Relaxed structures: Fm-3m Mg2Ge(110) on R-3c LaAlO3(10-14)

3 cells of Mg2Ge(110) on 2 of LaAlO3(10-14), with [1-1-2] along [20-2-1]; the film is strained by −2.6% and −2.7% in the plane and +1.4% along its normal. The learned potential PET-MAD placed the film on the substrate, for up to three pairs of terminations. DFT then relaxed up to 6 Å on each side of the interface, with the rest of the substrate held and the rest of the film rigid, and the same atoms of each slab alone.

The interface (28 Al, 30 Ge, 28 La, 60 Mg and 84 O atoms), relaxed in r2SCAN+rVV10:
230
Lattice="0 7.5583 0 -10.6992 0 0 0 0 53.76" pbc="T T F"
O -9.023 3.75 6.714
O -3.673 3.75 6.714
O -7.03 7.53 6.716
O -1.681 7.53 6.716
O -10.662 1.844 7.688
La -8.033 1.843 7.664
O -5.313 1.844 7.688
La -2.683 1.843 7.664
La -8.016 5.625 7.664
O -5.384 5.625 7.686
La -2.667 5.625 7.664
O -0.035 5.625 7.686
Al -10.488 3.741 7.805
Al -5.138 3.741 7.805
Al -5.562 7.52 7.806
Al -0.212 7.52 7.806
O -6.793 3.704 8.815
O -1.443 3.704 8.815
O -9.258 7.483 8.819
O -3.909 7.483 8.819
O -6.54 0.001 9.316
O -1.19 0.001 9.316
O -9.511 3.781 9.314
O -4.161 3.781 9.314
La -10.692 1.851 10.419
O -8.101 1.855 10.392
La -5.343 1.851 10.419
O -2.752 1.855 10.392
Al -8.023 3.744 10.397
Al -2.673 3.744 10.397
O -7.946 5.633 10.393
La -5.358 5.63 10.419
O -2.597 5.633 10.393
La -0.008 5.63 10.419
Al -8.027 7.523 10.398
Al -2.677 7.523 10.398
O -6.571 3.674 11.611
O -1.222 3.674 11.611
O -9.477 7.453 11.612
O -4.128 7.453 11.612
O -6.819 0.045 11.879
O -1.47 0.045 11.879
O -9.23 3.824 11.879
O -3.88 3.824 11.879
O -10.549 1.861 13.073
La -8.024 1.861 13.073
O -5.199 1.861 13.073
La -2.675 1.861 13.073
Al -5.35 3.75 13.073
Al 0 3.75 13.073
La -8.024 5.64 13.073
O -5.5 5.64 13.073
La -2.675 5.64 13.073
O -0.15 5.64 13.073
Al -5.35 7.53 13.073
Al 0 7.53 13.073
O -6.762 3.647 14.333
O -1.413 3.647 14.333
O -9.287 7.427 14.333
O -3.937 7.427 14.333
O -6.612 0.081 14.483
O -1.262 0.081 14.483
O -9.437 3.861 14.483
O -4.087 3.861 14.483
O -8.175 1.868 15.743
La -5.35 1.868 15.743
O -2.825 1.868 15.743
La 0 1.868 15.743
Al -8.024 3.758 15.743
Al -2.675 3.758 15.743
O -7.874 5.647 15.743
La -5.35 5.647 15.743
O -2.524 5.647 15.743
La 0 5.647 15.743
Al -8.024 7.537 15.743
Al -2.675 7.537 15.743
O -6.612 3.655 17.003
O -1.262 3.655 17.003
O -9.437 7.434 17.003
O -4.087 7.434 17.003
O -6.762 0.089 17.153
O -1.413 0.089 17.153
O -9.287 3.868 17.153
O -3.937 3.868 17.153
O -10.549 1.875 18.412
La -8.024 1.875 18.412
O -5.199 1.875 18.412
La -2.675 1.875 18.412
Al -5.35 3.765 18.412
Al 0 3.765 18.412
La -8.024 5.654 18.412
O -5.5 5.654 18.412
La -2.675 5.654 18.412
O -0.15 5.654 18.412
Al -5.35 7.544 18.412
Al 0 7.544 18.412
O -6.795 3.677 19.612
O -9.256 7.471 19.617
O -1.446 3.644 19.663
O -3.907 7.507 19.667
O -6.583 0.075 19.853
O -1.228 0.098 19.89
O -9.473 3.843 19.86
O -4.122 3.813 19.894
O -7.93 5.66 21.01
O -2.572 5.66 20.998
O -8.106 1.884 21.062
La -5.329 1.873 21.055
La -0.009 1.906 21.063
Al -8.004 3.8 21.053
Al -2.678 3.803 21.131
La -5.355 5.633 21.102
La -0.003 5.701 21.099
Al -8.039 7.52 21.053
Al -2.665 7.519 21.131
O -2.753 1.879 21.218
O -6.514 3.746 22.198
O -9.516 7.504 22.209
O -1.268 3.85 22.329
O -4.061 7.367 22.337
O -9.249 3.887 22.572
O -6.783 7.514 22.569
O -3.867 3.907 22.702
O -1.467 7.509 22.704
O -5.276 1.809 23.564
La -8.029 1.888 23.558
O -10.659 1.966 23.579
Al -5.257 7.517 23.649
Al -0.075 3.81 23.653
Al -10.569 0.077 23.804
La -2.667 1.907 23.82
Al -5.466 3.694 23.796
La -8.021 5.671 23.843
O -5.513 5.63 23.894
O -10.601 5.702 23.901
La -2.66 5.681 24.002
O -8.974 0.213 24.734
O -7.052 3.53 24.729
O -1.162 3.92 25.093
O -4.198 7.372 25.104
Mg -5.339 5.903 26.242
Mg -0.018 5.408 26.251
Ge -1.073 0.393 26.366
Ge -4.274 3.366 26.373
Mg -9.097 0.407 26.689
Mg -3.662 0.739 26.741
Mg -1.688 3.016 26.747
Mg -6.945 3.339 26.686
Ge -8.03 5.647 26.856
Mg -3.582 4.451 28.748
Mg -1.767 6.862 28.745
Ge -8.023 1.872 28.772
Ge -0.861 4.358 28.849
Ge -4.488 6.954 28.846
Mg -10.687 1.828 28.871
Mg -5.36 1.924 28.872
Mg -8.907 4.398 28.936
Mg -7.141 6.903 28.932
Mg -8.907 0.615 31.128
Mg -3.568 0.613 31.093
Ge -0.89 0.587 31.087
Mg -7.14 3.133 31.129
Mg -1.781 3.137 31.093
Ge -4.458 3.163 31.088
Mg -0.004 5.626 31.124
Mg -5.344 5.683 31.124
Ge -8.023 5.653 31.185
Ge -8.024 1.874 33.39
Mg -5.343 1.884 33.39
Mg -0.006 1.864 33.39
Mg -8.909 4.403 33.39
Mg -3.573 4.383 33.39
Ge -0.891 4.394 33.39
Mg -7.139 6.903 33.39
Ge -4.457 6.913 33.39
Mg -1.776 6.922 33.39
Mg -8.909 0.624 35.664
Mg -3.573 0.604 35.663
Ge -0.891 0.615 35.663
Mg -7.139 3.124 35.663
Ge -4.457 3.134 35.663
Mg -1.776 3.143 35.664
Mg -0.006 5.643 35.663
Ge -8.024 5.653 35.663
Mg -5.343 5.663 35.664
Ge -8.024 1.874 37.936
Mg -5.343 1.884 37.937
Mg -0.006 1.864 37.937
Mg -8.909 4.403 37.937
Mg -3.573 4.383 37.937
Ge -0.891 4.394 37.936
Mg -7.139 6.903 37.937
Ge -4.457 6.913 37.936
Mg -1.776 6.922 37.937
Mg -8.909 0.624 40.21
Mg -3.573 0.604 40.21
Ge -0.891 0.615 40.21
Mg -7.139 3.124 40.21
Ge -4.457 3.134 40.21
Mg -1.776 3.143 40.21
Mg -0.006 5.643 40.21
Ge -8.024 5.653 40.21
Mg -5.343 5.663 40.21
Ge -8.024 1.874 42.483
Mg -5.343 1.884 42.483
Mg -0.006 1.864 42.483
Mg -8.909 4.403 42.483
Mg -3.573 4.383 42.483
Ge -0.891 4.394 42.483
Mg -7.139 6.903 42.483
Ge -4.457 6.913 42.483
Mg -1.776 6.922 42.483
Mg -8.894 0.642 44.78
Mg -3.586 0.583 44.781
Ge -0.892 0.614 44.799
Mg -7.152 3.103 44.781
Ge -4.458 3.134 44.799
Mg -1.761 3.161 44.78
Mg -0.019 5.622 44.781
Ge -8.025 5.653 44.799
Mg -5.327 5.681 44.78
Mg -5.403 1.802 46.973
Mg -10.642 1.949 46.966
Mg -8.969 4.321 46.973
Mg -3.51 4.468 46.966
Mg -1.836 6.84 46.973
Mg -7.076 6.988 46.966
Ge -8.021 1.874 47.072
Ge -0.888 4.394 47.072
Ge -4.455 6.913 47.072

The strained slab of Fm-3m Mg2Ge(110) alone (30 Ge and 60 Mg atoms), relaxed in r2SCAN+rVV10:
90
Lattice="0 7.5583 0 -10.6992 0 0 0 0 33.6" pbc="T T F"
Ge -0.89 0.608 6.51
Ge -4.457 3.126 6.51
Ge -8.023 5.646 6.51
Mg -8.968 0.535 6.63
Mg -3.512 0.679 6.629
Mg -1.835 3.055 6.629
Mg -7.079 3.199 6.63
Mg -5.402 5.574 6.629
Mg -10.645 5.718 6.629
Mg -0.021 1.835 8.827
Ge -8.024 1.867 8.803
Mg -5.328 1.899 8.827
Mg -8.894 4.419 8.827
Mg -3.587 4.354 8.827
Ge -0.891 4.386 8.803
Mg -7.154 6.873 8.827
Ge -4.457 6.906 8.803
Mg -1.761 6.938 8.827
Mg -8.916 0.613 11.111
Mg -3.567 0.602 11.111
Ge -0.892 0.607 11.126
Mg -7.133 3.122 11.111
Ge -4.458 3.127 11.126
Mg -1.783 3.132 11.111
Ge -8.025 5.646 11.126
Mg -0.001 5.641 11.111
Mg -5.349 5.652 11.111
Ge -8.025 1.868 13.382
Mg -5.344 1.877 13.383
Mg -0.008 1.857 13.383
Mg -8.911 4.396 13.383
Mg -3.575 4.377 13.383
Ge -0.893 4.387 13.382
Mg -7.141 6.896 13.383
Ge -4.459 6.906 13.382
Mg -1.778 6.916 13.383
Mg -8.911 0.617 15.656
Mg -3.575 0.598 15.656
Ge -0.893 0.608 15.656
Mg -7.141 3.117 15.656
Ge -4.459 3.127 15.656
Mg -1.778 3.136 15.656
Ge -8.025 5.647 15.656
Mg -0.008 5.636 15.656
Mg -5.344 5.656 15.656
Ge -8.025 1.868 17.929
Mg -5.344 1.877 17.929
Mg -0.008 1.857 17.929
Mg -8.911 4.396 17.929
Mg -3.575 4.377 17.929
Ge -0.893 4.387 17.929
Mg -7.141 6.896 17.929
Ge -4.459 6.906 17.929
Mg -1.778 6.916 17.929
Mg -8.911 0.617 20.203
Mg -3.575 0.598 20.202
Ge -0.893 0.608 20.202
Mg -7.141 3.117 20.202
Ge -4.459 3.127 20.202
Mg -1.778 3.136 20.203
Ge -8.025 5.647 20.202
Mg -0.008 5.636 20.202
Mg -5.344 5.656 20.203
Ge -8.025 1.868 22.475
Mg -5.344 1.877 22.476
Mg -0.008 1.857 22.476
Mg -8.911 4.396 22.476
Mg -3.575 4.377 22.476
Ge -0.893 4.387 22.475
Mg -7.141 6.896 22.476
Ge -4.459 6.906 22.475
Mg -1.778 6.916 22.476
Mg -8.895 0.635 24.773
Mg -3.588 0.577 24.773
Ge -0.894 0.608 24.792
Mg -7.154 3.096 24.773
Ge -4.46 3.127 24.792
Mg -1.763 3.155 24.773
Ge -8.026 5.647 24.792
Mg -0.021 5.615 24.773
Mg -5.329 5.674 24.773
Mg -5.404 1.795 26.965
Mg -10.644 1.942 26.959
Mg -8.971 4.314 26.965
Mg -3.511 4.462 26.959
Mg -1.838 6.834 26.965
Mg -7.078 6.981 26.959
Ge -8.023 1.868 27.064
Ge -0.89 4.387 27.064
Ge -4.457 6.906 27.064

The interface (28 Al, 30 Ge, 28 La, 60 Mg and 84 O atoms), relaxed in r2SCAN+rVV10:
230
Lattice="0 7.5583 0 -10.6992 0 0 0 0 53.76" pbc="T T F"
O -7.047 3.746 6.705
O -1.698 3.746 6.705
O -9.006 7.523 6.703
O -3.656 7.523 6.703
O -10.644 1.879 7.666
La -8.034 1.887 7.67
O -5.295 1.879 7.666
La -2.684 1.887 7.67
La -8.015 5.663 7.669
O -5.403 5.656 7.668
La -2.665 5.663 7.669
O -0.053 5.656 7.668
Al -5.57 3.759 7.79
Al -0.221 3.759 7.79
Al -10.479 7.539 7.789
Al -5.129 7.539 7.789
O -6.769 0.034 8.847
O -1.42 0.034 8.847
O -9.282 3.813 8.852
O -3.932 3.813 8.852
O -6.559 3.696 9.279
O -1.21 3.696 9.279
O -9.491 7.476 9.278
O -4.142 7.476 9.278
La -10.697 1.863 10.418
O -8.128 1.865 10.396
La -5.348 1.863 10.418
O -2.779 1.865 10.396
Al -8.01 3.753 10.402
Al -2.66 3.753 10.402
O -7.919 5.645 10.394
La -5.352 5.641 10.419
O -2.57 5.645 10.394
La -0.003 5.641 10.419
Al -8.039 7.532 10.401
Al -2.69 7.532 10.401
O -6.644 0.058 11.691
O -1.294 0.058 11.691
O -9.403 3.838 11.694
O -4.054 3.838 11.694
O -6.74 3.661 11.802
O -1.391 3.661 11.802
O -9.307 7.439 11.803
O -3.958 7.439 11.803
O -10.549 1.861 13.076
La -8.024 1.861 13.076
O -5.199 1.861 13.076
La -2.675 1.861 13.076
Al -5.35 3.75 13.076
Al 0 3.75 13.076
La -8.024 5.64 13.076
O -5.5 5.64 13.076
La -2.675 5.64 13.076
O -0.15 5.64 13.076
Al -5.35 7.53 13.076
Al 0 7.53 13.076
O -6.762 3.647 14.336
O -1.413 3.647 14.336
O -9.287 7.427 14.336
O -3.937 7.427 14.336
O -6.612 0.081 14.486
O -1.262 0.081 14.486
O -9.437 3.861 14.486
O -4.087 3.861 14.486
O -8.175 1.868 15.746
La -5.35 1.868 15.746
O -2.825 1.868 15.746
La 0 1.868 15.746
Al -8.024 3.758 15.746
Al -2.675 3.758 15.746
O -7.874 5.647 15.746
La -5.35 5.647 15.746
O -2.524 5.647 15.746
La 0 5.647 15.746
Al -8.024 7.537 15.746
Al -2.675 7.537 15.746
O -6.612 3.655 17.006
O -1.262 3.655 17.006
O -9.437 7.434 17.006
O -4.087 7.434 17.006
O -6.762 0.089 17.156
O -1.413 0.089 17.156
O -9.287 3.868 17.156
O -3.937 3.868 17.156
O -10.549 1.875 18.416
La -8.024 1.875 18.416
O -5.199 1.875 18.416
La -2.675 1.875 18.416
Al -5.35 3.765 18.416
Al 0 3.765 18.416
La -8.024 5.654 18.416
O -5.5 5.654 18.416
La -2.675 5.654 18.416
O -0.15 5.654 18.416
Al -5.35 7.544 18.416
Al 0 7.544 18.416
O -6.691 0.07 19.716
O -9.351 3.874 19.707
O -1.339 0.034 19.776
O -6.67 3.683 19.767
O -1.318 3.713 19.805
O -4 3.907 19.766
O -9.367 7.439 19.755
O -4.026 7.417 19.797
O -8.141 1.873 21.002
O -2.803 1.872 20.986
Al -7.997 0.016 21.054
Al -2.668 0.017 21.136
La -5.349 1.837 21.108
La -0.002 1.914 21.116
Al -8.061 3.733 21.054
Al -2.69 3.73 21.134
O -7.924 5.649 21.065
La -5.341 5.651 21.065
La -0.01 5.657 21.052
O -2.575 5.654 21.23
O -9.5 3.792 22.247
O -6.577 0.056 22.263
O -1.347 0.204 22.413
O -4.031 3.688 22.401
O -9.31 0.009 22.517
O -6.766 3.634 22.526
O -3.935 0.013 22.649
O -1.44 3.606 22.655
La -8.02 5.648 23.555
O -5.415 5.567 23.584
O -0.089 5.728 23.564
Al -0.101 0.021 23.662
Al -5.274 3.726 23.669
La -8.027 1.863 23.84
Al -10.57 3.841 23.809
La -2.684 5.623 23.806
Al -5.498 7.458 23.818
O -5.447 1.832 23.911
O -10.509 1.902 23.905
La -2.698 1.852 24.008
O -8.984 4.022 24.752
O -7.096 7.318 24.757
O -1.123 0.177 25.139
O -4.22 3.617 25.13
Mg -0.004 1.628 26.249
Mg -5.333 2.143 26.263
Ge -1.085 4.159 26.36
Ge -4.269 7.157 26.351
Mg -9.106 4.202 26.703
Mg -1.681 6.793 26.748
Mg -6.95 7.133 26.706
Mg -3.667 4.532 26.759
Ge -8.016 1.895 26.862
Mg -3.585 0.677 28.746
Mg -1.765 3.086 28.75
Ge -8.026 5.668 28.787
Mg -8.908 0.64 28.938
Ge -0.865 0.582 28.86
Mg -7.14 3.139 28.944
Ge -4.485 3.183 28.864
Mg -10.685 5.622 28.893
Mg -5.366 5.705 28.892
Mg -5.345 1.914 31.135
Mg -0.006 1.853 31.135
Mg -8.906 4.404 31.142
Mg -3.567 4.401 31.106
Ge -0.89 4.373 31.098
Mg -7.145 6.925 31.14
Mg -1.783 6.926 31.105
Ge -4.46 6.952 31.096
Ge -8.026 1.886 31.196
Mg -8.91 0.634 33.402
Mg -3.574 0.615 33.402
Ge -0.892 0.625 33.402
Mg -7.14 3.134 33.402
Ge -4.458 3.144 33.402
Mg -1.777 3.154 33.402
Ge -8.025 5.664 33.402
Mg -5.343 5.673 33.402
Mg -0.007 5.654 33.402
Ge -8.025 1.885 35.675
Mg -5.343 1.894 35.675
Mg -0.007 1.875 35.675
Mg -8.91 4.413 35.675
Mg -3.574 4.394 35.675
Ge -0.892 4.404 35.675
Mg -7.14 6.913 35.675
Ge -4.458 6.924 35.675
Mg -1.777 6.933 35.675
Mg -8.91 0.634 37.948
Mg -3.574 0.615 37.948
Ge -0.892 0.625 37.948
Mg -7.14 3.134 37.948
Ge -4.458 3.144 37.948
Mg -1.777 3.154 37.948
Ge -8.025 5.664 37.948
Mg -5.343 5.673 37.948
Mg -0.007 5.654 37.948
Ge -8.025 1.885 40.221
Mg -5.343 1.894 40.222
Mg -0.007 1.875 40.221
Mg -8.91 4.413 40.222
Mg -3.574 4.394 40.221
Ge -0.892 4.404 40.221
Mg -7.14 6.913 40.221
Ge -4.458 6.924 40.221
Mg -1.777 6.933 40.222
Mg -8.91 0.634 42.495
Mg -3.574 0.615 42.495
Ge -0.892 0.625 42.495
Mg -7.14 3.134 42.495
Ge -4.458 3.144 42.495
Mg -1.777 3.154 42.495
Ge -8.025 5.664 42.495
Mg -5.343 5.673 42.495
Mg -0.007 5.654 42.495
Ge -8.026 1.885 44.811
Mg -5.328 1.912 44.792
Mg -0.02 1.853 44.792
Mg -8.895 4.431 44.792
Mg -3.587 4.373 44.792
Ge -0.893 4.404 44.811
Mg -7.153 6.892 44.792
Ge -4.459 6.923 44.811
Mg -1.762 6.951 44.792
Mg -8.97 0.552 46.984
Mg -3.51 0.7 46.978
Mg -1.837 3.072 46.984
Mg -7.077 3.219 46.978
Mg -5.404 5.591 46.984
Mg -10.643 5.739 46.978
Ge -0.889 0.625 47.083
Ge -4.456 3.144 47.083
Ge -8.022 5.664 47.083

The interface (28 Al, 30 Ge, 28 La, 60 Mg and 84 O atoms), relaxed in r2SCAN+rVV10:
230
Lattice="0 7.5583 0 -10.6992 0 0 0 0 53.76" pbc="T T F"
O -6.368 3.742 6.696
O -1.018 3.742 6.696
O -6.383 7.544 6.74
O -1.034 7.544 6.74
O -8.215 1.871 7.604
O -2.865 1.871 7.604
La -5.407 1.87 7.697
La -0.058 1.87 7.697
O -8.096 5.635 7.664
La -5.431 5.641 7.661
O -2.747 5.635 7.664
La -0.081 5.641 7.661
Al -7.858 3.738 7.786
Al -2.508 3.738 7.786
Al -7.878 7.549 7.809
Al -2.529 7.549 7.809
O -9.45 7.492 8.886
O -4.1 7.492 8.886
O -9.392 3.794 8.962
O -4.043 3.794 8.962
O -6.765 3.668 9.212
O -1.415 3.668 9.212
O -6.826 0.053 9.279
O -1.476 0.053 9.279
O -10.573 1.863 10.422
La -8.053 1.879 10.447
O -5.223 1.863 10.422
La -2.703 1.879 10.447
Al -5.355 3.751 10.403
Al -0.006 3.751 10.403
La -8.053 5.626 10.4
O -5.439 5.645 10.383
La -2.703 5.626 10.4
O -0.089 5.645 10.383
Al -10.692 7.535 10.401
Al -5.343 7.535 10.401
O -9.265 7.44 11.643
O -3.915 7.44 11.643
O -9.368 3.849 11.746
O -4.018 3.849 11.746
O -6.688 3.67 11.757
O -1.338 3.67 11.757
O -6.576 0.06 11.864
O -1.226 0.06 11.864
O -8.175 1.868 13.077
La -5.35 1.868 13.077
O -2.825 1.868 13.077
La 0 1.868 13.077
Al -8.024 3.758 13.077
Al -2.675 3.758 13.077
O -7.874 5.647 13.077
La -5.35 5.647 13.077
O -2.524 5.647 13.077
La 0 5.647 13.077
Al -8.024 7.537 13.077
Al -2.675 7.537 13.077
O -6.612 3.655 14.337
O -1.262 3.655 14.337
O -9.437 7.434 14.337
O -4.087 7.434 14.337
O -6.762 0.089 14.487
O -1.413 0.089 14.487
O -9.287 3.868 14.487
O -3.937 3.868 14.487
O -10.549 1.875 15.747
La -8.024 1.875 15.747
O -5.199 1.875 15.747
La -2.675 1.875 15.747
Al -5.35 3.765 15.747
Al 0 3.765 15.747
La -8.024 5.654 15.747
O -5.5 5.654 15.747
La -2.675 5.654 15.747
O -0.15 5.654 15.747
Al -5.35 7.544 15.747
Al 0 7.544 15.747
O -6.762 3.662 17.007
O -1.413 3.662 17.007
O -9.287 7.441 17.007
O -3.937 7.441 17.007
O -6.612 0.096 17.157
O -1.262 0.096 17.157
O -9.437 3.875 17.157
O -4.087 3.875 17.157
O -8.175 1.882 18.417
La -5.35 1.882 18.417
O -2.825 1.882 18.417
La 0 1.882 18.417
Al -8.024 3.772 18.417
Al -2.675 3.772 18.417
O -7.874 5.662 18.417
La -5.35 5.662 18.417
O -2.524 5.662 18.417
La 0 5.662 18.417
Al -8.024 7.551 18.417
Al -2.675 7.551 18.417
O -6.573 3.667 19.631
O -1.226 3.675 19.634
O -9.415 7.459 19.712
O -4.064 7.469 19.702
O -6.73 0.102 19.777
O -1.409 0.11 19.845
O -9.264 3.88 19.861
O -3.891 3.856 19.894
La -8.004 1.892 21.027
O -5.455 5.661 21.045
Al -0.014 -0.001 21.094
O -10.559 1.894 21.087
O -5.202 1.901 21.115
La -2.703 1.887 21.1
Al -5.341 3.788 21.128
Al -0.021 3.796 21.073
La -8.001 5.695 21.079
La -2.719 5.655 21.138
O -0.155 5.679 21.081
Al -5.349 7.551 21.087
O -6.833 3.738 22.203
O -1.486 3.686 22.259
O -6.674 0.071 22.362
O -9.368 7.457 22.442
O -4.023 7.458 22.419
O -1.287 0.068 22.57
O -9.517 3.952 22.596
O -4.158 3.894 22.714
Al -7.944 0.089 23.619
O -8.331 1.944 23.557
Al -7.931 3.763 23.607
La -0.035 1.948 23.658
O -7.979 5.692 23.72
O -2.482 5.677 23.712
La -0.022 5.715 23.724
Al -2.784 7.499 23.729
O -2.708 1.852 23.775
Al -2.561 3.8 23.844
La -5.28 1.861 23.907
La -5.511 5.695 24.016
O -6.622 3.586 24.821
O -0.887 3.823 24.803
O -6.784 0.379 24.933
O -3.848 7.406 25.234
Ge -0.001 0.686 26.472
Mg -2.794 1.005 26.516
Ge -3.657 3.554 26.546
Mg -7.753 0.73 26.607
Mg -0.983 3.404 26.708
Mg -6.306 3.55 26.771
Mg -4.373 6.169 26.869
Ge -7.017 5.897 27.128
Mg -9.533 6.001 27.18
Mg -9.768 2.032 28.875
Mg -4.463 2.222 28.9
Mg -0.912 7.185 28.948
Ge -7.128 2.085 28.973
Ge -0.011 4.567 29
Mg -2.712 4.691 28.963
Ge -3.514 7.292 29.043
Mg -7.93 4.578 29.2
Mg -6.216 7.18 29.204
Ge -10.682 0.861 31.249
Mg -8.026 0.889 31.297
Mg -2.66 0.891 31.291
Mg -6.2 3.358 31.315
Ge -3.545 3.411 31.256
Mg -0.864 3.383 31.276
Mg -9.804 5.905 31.3
Mg -4.415 5.928 31.32
Ge -7.114 5.902 31.394
Mg -9.796 2.121 33.572
Ge -7.114 2.131 33.572
Mg -4.432 2.14 33.572
Mg -2.663 4.64 33.572
Ge -10.68 4.65 33.572
Mg -7.999 4.66 33.572
Mg -6.229 7.159 33.572
Ge -3.547 7.17 33.572
Mg -0.866 7.179 33.572
Ge -10.68 0.871 35.845
Mg -7.999 0.88 35.846
Mg -2.663 0.861 35.845
Mg -6.229 3.38 35.845
Ge -3.547 3.391 35.845
Mg -0.866 3.4 35.846
Mg -9.796 5.9 35.845
Ge -7.114 5.91 35.845
Mg -4.432 5.919 35.846
Mg -9.796 2.121 38.119
Ge -7.114 2.131 38.118
Mg -4.432 2.14 38.119
Mg -2.663 4.64 38.119
Ge -10.68 4.65 38.118
Mg -7.999 4.66 38.119
Mg -6.229 7.159 38.119
Ge -3.547 7.17 38.118
Mg -0.866 7.179 38.119
Ge -10.68 0.871 40.392
Mg -7.999 0.88 40.392
Mg -2.663 0.861 40.392
Mg -6.229 3.38 40.392
Ge -3.547 3.391 40.392
Mg -0.866 3.4 40.392
Mg -9.796 5.9 40.392
Ge -7.114 5.91 40.392
Mg -4.432 5.919 40.392
Mg -9.796 2.121 42.665
Ge -7.114 2.131 42.665
Mg -4.432 2.14 42.665
Mg -2.663 4.64 42.665
Ge -10.68 4.65 42.665
Mg -7.999 4.66 42.665
Mg -6.229 7.159 42.665
Ge -3.547 7.17 42.665
Mg -0.866 7.179 42.665
Mg -2.676 0.84 44.963
Ge -10.681 0.871 44.981
Mg -7.984 0.898 44.962
Mg -6.242 3.359 44.963
Ge -3.548 3.39 44.981
Mg -0.851 3.418 44.962
Mg -9.809 5.879 44.963
Ge -7.115 5.91 44.981
Mg -4.417 5.937 44.962
Mg -9.732 2.206 47.148
Mg -2.599 4.725 47.148
Mg -6.166 7.244 47.148
Mg -4.493 2.058 47.155
Mg -8.059 4.578 47.155
Mg -0.926 7.097 47.155
Ge -7.111 2.131 47.254
Ge -10.678 4.65 47.254
Ge -3.545 7.17 47.254
